Relaxed structures: F-43m BeTe(110) on I-42d CuGaS2(101)

4 cells of BeTe(110) on 3 of CuGaS2(101), with [1-11] along [1-3-1]; the film is strained by +3.9% and −0.3% in the plane and −1.0% along its normal. The learned potential PET-MAD placed the film on the substrate, for up to three pairs of terminations. DFT then relaxed up to 6 Å on each side of the interface, with the rest of the substrate held and the rest of the film rigid, and the same atoms of each slab alone.

The interface (40 Be, 30 Cu, 30 Ga, 60 S and 40 Te atoms), relaxed in r2SCAN+rVV10:
200
Lattice="7.9583 5.8653 0 -7.9583 5.8653 0 0 0 56" pbc="T T F"
S -6.631 5.031 6.925
S -1.326 5.031 6.925
S 3.98 5.031 6.925
S 1.266 2.735 7.912
S -1.387 8.601 7.912
S 3.919 8.601 7.912
Ga -5.686 6.636 8.051
Ga -0.381 6.636 8.051
Ga 4.925 6.636 8.051
Ga -2.661 4.394 8.605
Ga 2.645 4.394 8.605
Ga -0.008 10.259 8.605
S -3.904 6.236 9.334
S 1.401 6.236 9.334
S 6.707 6.236 9.334
Cu 0.099 2.175 9.793
Cu -2.554 8.04 9.793
Cu 2.752 8.04 9.793
S -1.339 3.873 10.435
S 3.967 3.873 10.435
S 1.314 9.738 10.435
Cu -5.339 5.646 11.016
Cu -0.033 5.646 11.016
Cu 5.272 5.646 11.016
S 1.327 1.569 11.628
S -1.326 7.435 11.628
S 3.98 7.435 11.628
Ga -2.653 3.332 12.217
Ga 2.653 3.332 12.217
Ga 0 9.197 12.217
S -3.982 5.098 12.809
S 1.324 5.098 12.809
S 6.629 5.098 12.809
Ga 0 0.999 13.4
Ga -2.653 6.865 13.4
Ga 2.653 6.865 13.4
S -1.326 2.767 13.994
S -3.979 8.632 13.994
S 1.326 8.632 13.994
Cu -5.306 4.532 14.583
Cu 0 4.532 14.583
Cu 5.306 4.532 14.583
S -6.629 6.298 15.174
S -1.324 6.298 15.174
S 3.982 6.298 15.174
Cu -2.653 2.199 15.766
Cu 2.653 2.199 15.766
Cu 0 8.065 15.766
S -3.979 3.964 16.355
S 1.326 3.964 16.355
S -1.326 9.83 16.355
Ga -2.653 5.732 16.949
Ga 2.653 5.732 16.949
Ga 0 11.597 16.949
S -1.329 1.633 17.54
S -3.982 7.498 17.54
S 1.324 7.498 17.54
Ga 0 3.399 18.132
Ga -2.653 9.264 18.132
Ga 2.653 9.264 18.132
S -6.632 5.166 18.726
S -1.326 5.166 18.726
S 3.979 5.166 18.726
Cu -5.306 6.931 19.315
Cu 0 6.932 19.315
Cu 5.306 6.931 19.315
S 1.329 2.832 19.906
S -1.324 8.698 19.906
S 3.982 8.698 19.906
Cu -2.653 4.599 20.498
Cu 2.653 4.599 20.498
Cu 0 10.464 20.498
S -3.979 6.364 21.087
S 1.326 6.364 21.087
S 6.632 6.364 21.087
Ga 0 2.266 21.681
Ga -2.653 8.131 21.681
Ga 2.653 8.131 21.681
S -1.329 4.032 22.272
S 3.977 4.032 22.272
S 1.324 9.898 22.272
Ga -5.306 5.798 22.864
Ga 0 5.798 22.864
Ga 5.306 5.799 22.864
S 1.326 1.701 23.457
S -1.326 7.566 23.457
S 3.979 7.566 23.457
Cu -2.653 3.466 24.047
Cu 2.653 3.466 24.047
Cu 0 9.331 24.047
S -3.961 5.231 24.622
S 1.353 5.25 24.608
S 6.64 5.246 24.624
Cu -2.697 7.038 25.206
Cu 0.025 1.131 25.256
Cu 2.72 6.977 25.291
S -1.363 2.857 25.828
S 3.964 2.935 25.838
S 1.349 8.732 25.793
Ga -0.038 4.651 26.301
Ga -5.264 4.619 26.392
Ga 5.318 4.684 26.399
S -1.352 6.421 26.94
S -6.551 6.423 26.987
S 4.007 6.425 27.124
Ga -0.024 8.184 27.548
Ga 2.632 2.375 27.636
Ga -2.556 2.275 27.724
S 1.25 4.17 28.091
S -1.153 10.096 28.061
S -3.994 4.03 28.213
Cu 2.383 6.052 28.603
Cu -2.636 5.799 28.672
Cu -7.716 5.936 28.877
S -3.893 7.704 29.316
S -1.042 1.916 29.412
Cu -0.569 4.133 29.541
S 1.033 7.651 29.476
Cu 2.173 9.549 29.515
Cu -2.659 9.476 29.559
Be -4.232 6.817 31.149
Be -0.561 0.912 31.177
Te -2.02 5.449 31.232
Te -6.283 5.474 31.182
Be 0.062 6.798 31.225
Te 1.819 5.125 31.392
Te 5.635 5.19 31.457
Be 3.691 6.414 31.86
Te -0.254 2.344 33.193
Be -2.134 3.88 33.175
Te -4.186 8.17 33.239
Te -0.17 8.272 33.197
Te 3.751 8.377 33.17
Be 1.706 9.798 33.181
Be 1.784 3.727 33.328
Be -2.216 9.613 33.354
Be -0.236 0.9 35.188
Te -6.195 5.319 35.195
Te -2.186 5.308 35.181
Te 1.778 5.298 35.219
Te 5.741 5.31 35.239
Be -4.189 6.739 35.201
Be -0.191 6.777 35.173
Be 3.755 6.79 35.184
Te -0.215 2.373 37.165
Be -2.204 3.833 37.165
Be 1.775 3.833 37.165
Te -4.194 8.238 37.165
Te -0.215 8.238 37.165
Te 3.764 8.238 37.165
Be -2.204 9.698 37.165
Be 1.775 9.698 37.165
Be -0.215 0.9 39.141
Te -6.184 5.305 39.141
Te -2.205 5.305 39.141
Te 1.775 5.305 39.141
Te 5.754 5.305 39.141
Be -4.194 6.765 39.141
Be -0.215 6.765 39.141
Be 3.764 6.765 39.141
Te -0.215 2.373 41.117
Be -2.204 3.833 41.117
Be 1.775 3.833 41.117
Te -4.194 8.238 41.117
Te -0.215 8.238 41.117
Te 3.764 8.238 41.117
Be -2.204 9.698 41.117
Be 1.775 9.698 41.117
Be -0.215 0.9 43.092
Te -6.184 5.305 43.092
Te -2.205 5.305 43.092
Te 1.775 5.305 43.092
Te 5.754 5.305 43.092
Be -4.194 6.765 43.092
Be -0.215 6.765 43.092
Be 3.764 6.765 43.092
Be -2.202 3.83 45.047
Be 1.777 3.83 45.047
Be -2.202 9.695 45.047
Be 1.777 9.695 45.047
Te -0.212 2.364 45.062
Te -4.191 8.23 45.062
Te -0.212 8.23 45.062
Te 3.767 8.23 45.062
Te -6.179 5.319 47.019
Te -2.2 5.319 47.019
Te 1.779 5.319 47.019
Te 5.758 5.319 47.019
Be -0.211 0.912 47.078
Be -4.19 6.777 47.078
Be -0.211 6.777 47.078
Be 3.768 6.777 47.078
Be -2.199 3.43 48.478
Be 1.781 3.43 48.478
Be -2.199 9.295 48.478
Be 1.78 9.295 48.478
Te -0.209 2.292 49.105
Te -4.188 8.157 49.105
Te -0.209 8.157 49.105
Te 3.771 8.157 49.105

The strained slab of F-43m BeTe(110) alone (40 Be and 40 Te atoms), relaxed in r2SCAN+rVV10:
80
Lattice="7.9583 5.8653 0 -7.9583 5.8653 0 0 0 32" pbc="T T F"
Te -6.182 5.223 7.024
Te -2.203 5.223 7.024
Te 1.778 5.223 7.024
Te 5.756 5.224 7.024
Be -0.213 0.497 7.65
Be -4.193 6.362 7.651
Be -0.213 6.361 7.651
Be 3.767 6.362 7.65
Te -0.215 2.385 9.109
Be -2.205 3.843 9.05
Be 1.774 3.843 9.05
Te -4.194 8.251 9.11
Te -0.215 8.251 9.11
Te 3.764 8.25 9.109
Be -2.205 9.709 9.05
Be 1.774 9.709 9.05
Be -0.216 0.896 11.081
Te -6.185 5.296 11.067
Te -2.206 5.296 11.067
Te 1.773 5.296 11.067
Te 5.753 5.296 11.067
Be -4.196 6.761 11.082
Be -0.216 6.761 11.082
Be 3.763 6.761 11.082
Te -0.219 2.372 13.037
Be -2.209 3.832 13.037
Be 1.771 3.832 13.037
Te -4.198 8.237 13.037
Te -0.219 8.237 13.037
Te 3.76 8.237 13.037
Be -2.209 9.697 13.037
Be 1.771 9.697 13.037
Be -0.219 0.899 15.012
Te -6.188 5.305 15.012
Te -2.209 5.305 15.012
Te 1.77 5.305 15.012
Te 5.749 5.305 15.012
Be -4.198 6.764 15.012
Be -0.219 6.764 15.012
Be 3.76 6.764 15.012
Te -0.219 2.372 16.988
Be -2.209 3.832 16.988
Be 1.771 3.832 16.988
Te -4.198 8.237 16.988
Te -0.219 8.237 16.988
Te 3.76 8.237 16.988
Be -2.209 9.697 16.988
Be 1.771 9.697 16.988
Be -0.219 0.899 18.964
Te -6.188 5.305 18.964
Te -2.209 5.305 18.964
Te 1.77 5.305 18.964
Te 5.749 5.305 18.964
Be -4.198 6.764 18.964
Be -0.219 6.764 18.964
Be 3.76 6.764 18.964
Te -0.216 2.364 20.933
Be -2.206 3.829 20.918
Be 1.773 3.829 20.918
Te -4.195 8.229 20.933
Te -0.216 8.229 20.933
Te 3.763 8.229 20.933
Be -2.206 9.694 20.918
Be 1.773 9.694 20.918
Be -0.215 0.911 22.95
Te -6.183 5.318 22.891
Te -2.204 5.318 22.891
Te 1.775 5.318 22.891
Te 5.754 5.318 22.891
Be -4.194 6.776 22.95
Be -0.215 6.776 22.95
Be 3.764 6.776 22.95
Be -2.203 3.429 24.35
Be 1.776 3.429 24.35
Be -2.203 9.295 24.35
Be 1.776 9.295 24.35
Te -0.213 2.291 24.976
Te -4.192 8.156 24.976
Te -0.213 8.156 24.976
Te 3.766 8.156 24.976

The interface (40 Be, 30 Cu, 30 Ga, 60 S and 40 Te atoms), relaxed in r2SCAN+rVV10:
200
Lattice="7.9583 5.8653 0 -7.9583 5.8653 0 0 0 56" pbc="T T F"
S -1.647 1.563 6.849
S -4.299 7.428 6.849
S 1.006 7.428 6.849
Cu -0.073 0.267 7.403
Cu -2.726 6.132 7.403
Cu 2.58 6.132 7.403
Cu -0.305 2.854 8.055
Cu -2.958 8.719 8.055
Cu 2.348 8.719 8.055
S -6.537 4.95 8.355
S -1.231 4.95 8.355
S 4.074 4.95 8.355
Ga -5.22 6.821 8.806
Ga 0.085 6.821 8.806
Ga 5.391 6.821 8.806
S 1.361 2.685 9.512
S -1.292 8.55 9.512
S 4.013 8.55 9.512
Ga -2.66 4.486 10.101
Ga 2.645 4.486 10.101
Ga -0.008 10.351 10.101
S -3.987 6.245 10.685
S 1.318 6.245 10.685
S 6.624 6.245 10.685
Cu 0.001 2.138 11.263
Cu -2.652 8.004 11.263
Cu 2.654 8.004 11.263
S -1.324 3.899 11.862
S 3.982 3.899 11.862
S 1.329 9.764 11.862
Cu -5.306 5.665 12.454
Cu 0 5.665 12.454
Cu 5.306 5.665 12.454
S 1.326 1.565 13.043
S -1.326 7.43 13.043
S 3.979 7.43 13.043
Ga -2.653 3.332 13.636
Ga 2.653 3.332 13.636
Ga 0 9.197 13.636
S -3.982 5.098 14.228
S 1.324 5.098 14.228
S 6.629 5.098 14.228
Ga 0 0.999 14.819
Ga -2.653 6.865 14.819
Ga 2.653 6.865 14.819
S -1.326 2.767 15.413
S -3.979 8.632 15.413
S 1.326 8.632 15.413
Cu -5.306 4.532 16.003
Cu 0 4.532 16.003
Cu 5.306 4.532 16.003
S -6.629 6.298 16.594
S -1.324 6.298 16.594
S 3.982 6.298 16.594
Cu -2.653 2.199 17.185
Cu 2.653 2.199 17.185
Cu 0 8.065 17.185
S -3.979 3.964 17.775
S 1.326 3.964 17.775
S -1.326 9.83 17.775
Ga -2.653 5.732 18.368
Ga 2.653 5.732 18.368
Ga 0 11.597 18.368
S -1.329 1.633 18.96
S -3.982 7.498 18.96
S 1.324 7.498 18.96
Ga 0 3.399 19.551
Ga -2.653 9.264 19.551
Ga 2.653 9.264 19.551
S -6.632 5.166 20.145
S -1.326 5.166 20.145
S 3.979 5.166 20.145
Cu -5.306 6.931 20.734
Cu 0 6.932 20.734
Cu 5.306 6.931 20.734
S 1.329 2.832 21.326
S -1.324 8.698 21.326
S 3.982 8.698 21.326
Cu -2.653 4.599 21.917
Cu 2.653 4.599 21.917
Cu 0 10.464 21.917
S -3.979 6.364 22.507
S 1.326 6.364 22.507
S 6.632 6.364 22.507
Ga 0 2.266 23.1
Ga -2.653 8.131 23.1
Ga 2.653 8.131 23.1
S -1.329 4.032 23.692
S 3.977 4.032 23.692
S 1.324 9.898 23.692
Ga -5.305 5.801 24.285
Ga -0.002 5.802 24.272
Ga 5.296 5.792 24.273
S 1.346 1.734 24.851
S -1.32 7.577 24.87
S 3.998 7.574 24.873
Cu -2.617 3.456 25.494
Cu 0.014 9.335 25.48
Cu 2.796 3.396 25.57
S -3.931 5.249 26.025
S 1.38 5.177 25.983
S 6.595 5.208 26.054
Cu -0.16 1.216 26.478
Cu 2.64 6.97 26.598
Cu -2.657 7.035 26.654
S 1.387 8.773 27.21
S -1.373 2.948 27.353
S -3.94 8.741 27.451
Ga 0.009 4.764 27.741
Ga -5.329 4.76 27.762
Ga 5.393 4.66 27.931
S -6.736 6.453 28.135
S -1.235 6.505 28.348
S 3.994 6.462 28.377
Ga 0.09 8.244 29.023
Ga 2.45 2.219 29.088
Ga -2.665 2.496 29.229
S 1.365 4.222 29.541
S -4.156 4.196 29.642
Be 2.641 5.791 29.732
S -1.114 10.095 29.663
Te 1.487 7.348 31.138
Be -0.348 11.451 31.156
Be -4.121 5.447 31.379
Te -6.095 6.898 31.428
Te -2.383 7.083 31.436
Te 5.763 7.141 31.432
Be -0.38 5.966 31.814
Te 3.72 4.195 33.146
Te -0.292 10.041 33.247
Be 1.871 2.679 33.321
Te -0.171 4.138 33.315
Be -2.348 8.559 33.342
Be -2.159 2.732 33.356
Te -4.184 4.091 33.363
Be 1.727 8.674 33.353
Be 3.734 5.563 35.172
Te 1.754 7.084 35.221
Be -4.203 5.634 35.285
Be -0.232 5.638 35.281
Te -6.201 7.069 35.273
Te -2.224 7.086 35.298
Te 5.737 7.06 35.263
Be -0.234 11.488 35.252
Be -2.222 2.688 37.227
Be 1.757 2.688 37.227
Te -4.212 4.148 37.227
Te -0.233 4.148 37.227
Te 3.746 4.148 37.227
Be -2.222 8.554 37.227
Be 1.757 8.554 37.227
Te -0.233 10.014 37.227
Be -4.212 5.621 39.203
Be -0.232 5.621 39.203
Be 3.747 5.621 39.203
Te -6.201 7.081 39.203
Te -2.222 7.081 39.203
Te 1.757 7.081 39.203
Te 5.736 7.081 39.203
Be -0.232 11.486 39.203
Be -2.222 2.688 41.178
Be 1.757 2.688 41.178
Te -4.212 4.148 41.178
Te -0.233 4.148 41.178
Te 3.746 4.148 41.178
Be -2.222 8.554 41.178
Be 1.757 8.554 41.178
Te -0.233 10.014 41.178
Be -4.212 5.621 43.154
Be -0.232 5.621 43.154
Be 3.747 5.621 43.154
Te -6.201 7.081 43.154
Te -2.222 7.081 43.154
Te 1.757 7.081 43.154
Te 5.736 7.081 43.154
Be -0.232 11.486 43.154
Be -2.22 2.691 45.109
Be 1.76 2.691 45.109
Te -4.209 4.157 45.123
Te -0.229 4.157 45.123
Te 3.75 4.157 45.123
Be -2.22 8.556 45.109
Be 1.76 8.556 45.109
Te -0.229 10.022 45.123
Be -4.208 5.609 47.14
Be -0.228 5.609 47.14
Be 3.751 5.609 47.14
Te -6.197 7.067 47.081
Te -2.217 7.067 47.081
Te 1.762 7.067 47.081
Te 5.741 7.067 47.081
Be -0.228 11.475 47.14
Be -2.216 3.091 48.54
Be 1.763 3.091 48.54
Be -2.216 8.956 48.54
Be 1.763 8.956 48.54
Te -4.205 4.229 49.166
Te -0.226 4.229 49.166
Te 3.753 4.229 49.166
Te -0.226 10.094 49.166
